Relaxed structures: Fm-3m Cu(100) on P-4m2 Ga2AsP(001) [zincblende (100)]

9 cells of Cu(100) on 4 of Ga2AsP(001), with [01-1] along [010]; the film is strained by +3.3% and +3.3% in the plane and −5.0% along its normal. The learned potential PET-MAD placed the film on the substrate, for up to three pairs of terminations. DFT then relaxed up to 6 Å on each side of the interface, with the rest of the substrate held and the rest of the film rigid, and the same atoms of each slab alone.

The interface (As16Cu63Ga32P16), relaxed in r2SCAN+rVV10:
127
Lattice="0 7.8245 0 -7.8245 0 0 0 0 46.08" pbc="T T F"
Ga -5.868 0.003 7.123
Ga -1.956 3.915 7.123
As -3.592 0.006 7.236
As -0.322 0.004 7.242
As -7.504 3.918 7.236
As -4.234 3.916 7.242
Ga -3.911 1.96 8.768
Ga -0.001 1.961 8.765
Ga -7.823 5.872 8.768
Ga -3.913 5.873 8.765
P -5.869 1.95 10.142
P -1.954 1.963 10.141
P -5.866 5.875 10.141
P -1.957 5.862 10.142
Ga -5.868 0 11.472
Ga -1.956 0 11.472
Ga -5.868 3.912 11.472
Ga -1.956 3.912 11.472
As -3.912 0 12.911
As 0 0 12.911
As -3.912 3.912 12.911
As 0 3.912 12.911
Ga -3.912 1.956 14.35
Ga 0 1.956 14.35
Ga -3.912 5.868 14.35
Ga 0 5.868 14.35
P -5.868 1.956 15.692
P -1.956 1.956 15.692
P -5.868 5.868 15.692
P -1.956 5.868 15.692
Ga -5.868 0 17.034
Ga -1.956 0 17.034
Ga -5.868 3.912 17.034
Ga -1.956 3.912 17.034
As -3.912 0 18.473
As 0 0 18.473
As -3.912 3.912 18.473
As 0 3.912 18.473
Ga -3.912 1.956 19.912
Ga 0 1.956 19.912
Ga -3.912 5.868 19.912
Ga 0 5.868 19.912
P -5.868 1.956 21.253
P -1.956 1.956 21.253
P -5.868 5.868 21.253
P -1.956 5.868 21.253
Ga -1.943 0.009 22.577
Ga -5.886 3.902 22.577
Ga -1.95 3.913 22.604
Ga -5.877 7.824 22.604
As -3.891 0.005 23.997
As -3.937 3.901 23.995
As -0.019 0.022 24.064
As -7.81 3.886 24.064
Ga -3.915 1.954 25.437
Ga -3.915 5.865 25.41
Ga -0.003 5.866 25.496
Ga -0.007 1.953 25.588
P -2.043 5.391 26.788
P -5.787 6.323 26.791
P -2.039 1.913 26.905
P -5.797 1.983 26.895
Ga -6.38 4.211 27.587
Ga -1.468 7.503 27.583
Cu -5.449 0.391 28.546
Cu -2.42 3.473 28.58
Cu -2.914 0.984 28.956
Cu -4.953 2.878 28.957
Cu -5.184 5.81 28.99
Cu -2.667 5.893 28.985
Cu -0.017 5.85 29.035
Cu -0.03 3.207 29.148
Cu -0.004 0.669 29.155
Cu -6.473 4.5 30.646
Cu -3.888 4.454 30.577
Cu -3.97 7.245 30.579
Cu -1.387 7.198 30.649
Cu -6.461 1.89 30.715
Cu -1.4 1.985 30.713
Cu -1.357 4.561 30.688
Cu -6.5 7.139 30.686
Cu -3.929 1.937 30.852
Cu -0.03 0.632 32.341
Cu -0.005 3.243 32.341
Cu -5.199 5.831 32.315
Cu -0.017 5.85 32.326
Cu -2.661 5.867 32.317
Cu -5.24 0.596 32.407
Cu -2.619 0.607 32.395
Cu -5.241 3.268 32.394
Cu -2.619 3.279 32.407
Cu -6.538 1.937 34.044
Cu -3.93 1.937 34.044
Cu -1.321 1.937 34.044
Cu -6.538 4.545 34.044
Cu -3.93 4.545 34.044
Cu -1.321 4.545 34.044
Cu -6.538 7.154 34.044
Cu -3.93 7.154 34.044
Cu -1.321 7.154 34.044
Cu -5.234 0.633 35.707
Cu -2.626 0.633 35.707
Cu -0.018 0.633 35.707
Cu -5.234 3.242 35.707
Cu -2.626 3.242 35.707
Cu -0.018 3.242 35.707
Cu -5.234 5.85 35.707
Cu -2.626 5.85 35.707
Cu -0.018 5.85 35.707
Cu -6.539 1.936 37.406
Cu -3.93 1.936 37.406
Cu -1.322 1.936 37.406
Cu -6.539 4.544 37.406
Cu -3.93 4.544 37.406
Cu -1.322 4.544 37.406
Cu -6.539 7.152 37.406
Cu -3.93 7.152 37.406
Cu -1.322 7.152 37.406
Cu -5.234 0.632 39.038
Cu -2.626 0.632 39.038
Cu -0.018 0.632 39.038
Cu -5.234 3.24 39.038
Cu -2.626 3.24 39.038
Cu -0.018 3.24 39.038
Cu -5.234 5.849 39.038
Cu -2.626 5.849 39.038
Cu -0.018 5.849 39.038

The strained slab of Fm-3m Cu(100) alone (Cu63), relaxed in r2SCAN+rVV10:
63
Lattice="0 7.8245 0 -7.8245 0 0 0 0 23.04" pbc="T T F"
Cu -5.239 0.63 6.494
Cu -2.632 0.629 6.494
Cu -0.024 0.629 6.493
Cu -5.24 3.237 6.494
Cu -2.633 3.236 6.494
Cu -0.024 3.237 6.493
Cu -5.24 5.846 6.493
Cu -2.632 5.845 6.493
Cu -0.024 5.845 6.493
Cu -6.545 1.933 8.133
Cu -3.936 1.933 8.134
Cu -1.328 1.933 8.132
Cu -6.545 4.541 8.132
Cu -3.937 4.541 8.132
Cu -1.328 4.541 8.132
Cu -6.544 7.149 8.132
Cu -3.936 7.149 8.133
Cu -1.328 7.149 8.132
Cu -5.24 0.629 9.831
Cu -2.632 0.629 9.831
Cu -0.024 0.629 9.831
Cu -5.24 3.237 9.831
Cu -2.632 3.237 9.83
Cu -0.024 3.237 9.831
Cu -5.24 5.845 9.83
Cu -2.632 5.845 9.83
Cu -0.024 5.845 9.83
Cu -6.544 1.933 11.52
Cu -3.936 1.933 11.52
Cu -1.328 1.933 11.52
Cu -6.544 4.541 11.52
Cu -3.936 4.541 11.52
Cu -1.328 4.541 11.52
Cu -6.544 7.149 11.52
Cu -3.936 7.149 11.52
Cu -1.328 7.149 11.52
Cu -5.24 0.629 13.183
Cu -2.632 0.629 13.183
Cu -0.024 0.629 13.183
Cu -5.24 3.237 13.183
Cu -2.632 3.237 13.183
Cu -0.024 3.237 13.183
Cu -5.24 5.846 13.183
Cu -2.632 5.846 13.183
Cu -0.024 5.846 13.183
Cu -6.545 1.932 14.882
Cu -3.937 1.932 14.882
Cu -1.329 1.932 14.882
Cu -6.545 4.54 14.882
Cu -3.937 4.54 14.882
Cu -1.329 4.54 14.882
Cu -6.545 7.148 14.882
Cu -3.937 7.148 14.882
Cu -1.329 7.148 14.882
Cu -5.24 0.628 16.514
Cu -2.632 0.628 16.514
Cu -0.024 0.628 16.514
Cu -5.24 3.236 16.514
Cu -2.632 3.236 16.514
Cu -0.024 3.236 16.514
Cu -5.24 5.844 16.514
Cu -2.632 5.844 16.514
Cu -0.024 5.844 16.514

The interface (As16Cu63Ga32P16), relaxed in r2SCAN+rVV10:
127
Lattice="0 7.8245 0 -7.8245 0 0 0 0 46.08" pbc="T T F"
Ga -3.915 1.956 7.071
Ga -0.003 5.868 7.071
P -6.097 1.96 7.188
P -1.734 1.958 7.186
P -5.646 5.87 7.186
P -2.185 5.872 7.188
Ga -5.87 0.002 8.614
Ga -1.961 0.001 8.617
Ga -5.873 3.914 8.617
Ga -1.958 3.914 8.614
As -0.003 0.003 10.077
As -3.916 3.915 10.077
As -0.002 3.91 10.078
As -3.914 7.822 10.078
Ga -3.912 1.956 11.502
Ga 0 1.956 11.502
Ga -3.912 5.868 11.502
Ga 0 5.868 11.502
P -5.868 1.956 12.843
P -1.956 1.956 12.843
P -5.868 5.868 12.843
P -1.956 5.868 12.843
Ga -5.868 0 14.185
Ga -1.956 0 14.185
Ga -5.868 3.912 14.185
Ga -1.956 3.912 14.185
As -3.912 0 15.624
As 0 0 15.624
As -3.912 3.912 15.624
As 0 3.912 15.624
Ga -3.912 1.956 17.063
Ga 0 1.956 17.063
Ga -3.912 5.868 17.063
Ga 0 5.868 17.063
P -5.868 1.956 18.404
P -1.956 1.956 18.404
P -5.868 5.868 18.404
P -1.956 5.868 18.404
Ga -5.868 0 19.746
Ga -1.956 0 19.746
Ga -5.868 3.912 19.746
Ga -1.956 3.912 19.746
As -3.912 0 21.185
As 0 0 21.185
As -3.912 3.912 21.185
As 0 3.912 21.185
Ga -0.009 1.944 22.607
Ga -3.912 1.954 22.635
Ga -7.821 5.87 22.634
Ga -3.898 5.88 22.607
P -5.895 1.941 23.944
P -5.838 5.882 23.942
P -1.937 1.931 23.984
P -1.97 5.892 23.985
Ga -5.864 3.912 25.257
Ga -1.952 3.911 25.312
Ga -5.866 7.823 25.311
Ga -1.952 0 25.411
As -3.979 3.295 26.709
As -7.75 4.536 26.708
As -3.965 0.003 26.883
As -7.765 7.819 26.889
Ga -0.555 2.343 27.499
Ga -3.325 5.485 27.499
Cu -4.462 1.389 28.882
Cu -7.229 6.451 28.893
Cu -7.126 3.904 29.001
Cu -4.573 3.931 29.004
Cu -7.018 1.164 29.054
Cu -1.967 1.298 29.139
Cu -1.935 3.918 29.051
Cu -1.902 6.539 29.131
Cu -4.677 6.676 29.053
Cu -5.824 2.587 30.661
Cu -3.262 2.631 30.74
Cu -0.595 2.596 30.7
Cu -5.87 5.25 30.661
Cu -3.273 5.242 30.697
Cu -0.609 5.206 30.742
Cu -5.847 0.007 30.781
Cu -3.271 0.035 30.756
Cu -0.599 7.801 30.758
Cu -7.151 1.323 32.416
Cu -4.548 1.329 32.424
Cu -1.924 1.315 32.398
Cu -7.129 3.904 32.382
Cu -4.564 3.933 32.381
Cu -1.935 3.918 32.385
Cu -7.145 6.508 32.424
Cu -4.543 6.513 32.415
Cu -1.946 6.522 32.398
Cu -5.847 0.006 34.085
Cu -3.239 0.006 34.085
Cu -0.631 0.006 34.085
Cu -5.847 2.614 34.085
Cu -3.239 2.614 34.085
Cu -0.631 2.614 34.085
Cu -5.847 5.223 34.085
Cu -3.239 5.223 34.085
Cu -0.631 5.223 34.085
Cu -7.151 1.31 35.748
Cu -4.543 1.31 35.748
Cu -1.935 1.31 35.748
Cu -7.151 3.919 35.748
Cu -4.543 3.919 35.748
Cu -1.935 3.919 35.748
Cu -7.151 6.527 35.748
Cu -4.543 6.527 35.748
Cu -1.935 6.527 35.748
Cu -5.848 0.005 37.447
Cu -3.24 0.005 37.447
Cu -0.631 0.005 37.447
Cu -5.848 2.613 37.447
Cu -3.24 2.613 37.447
Cu -0.631 2.613 37.447
Cu -5.848 5.221 37.447
Cu -3.24 5.221 37.447
Cu -0.631 5.221 37.447
Cu -7.151 1.309 39.079
Cu -4.543 1.309 39.079
Cu -1.935 1.309 39.079
Cu -7.151 3.918 39.079
Cu -4.543 3.918 39.079
Cu -1.935 3.918 39.079
Cu -7.151 6.526 39.079
Cu -4.543 6.526 39.079
Cu -1.935 6.526 39.079
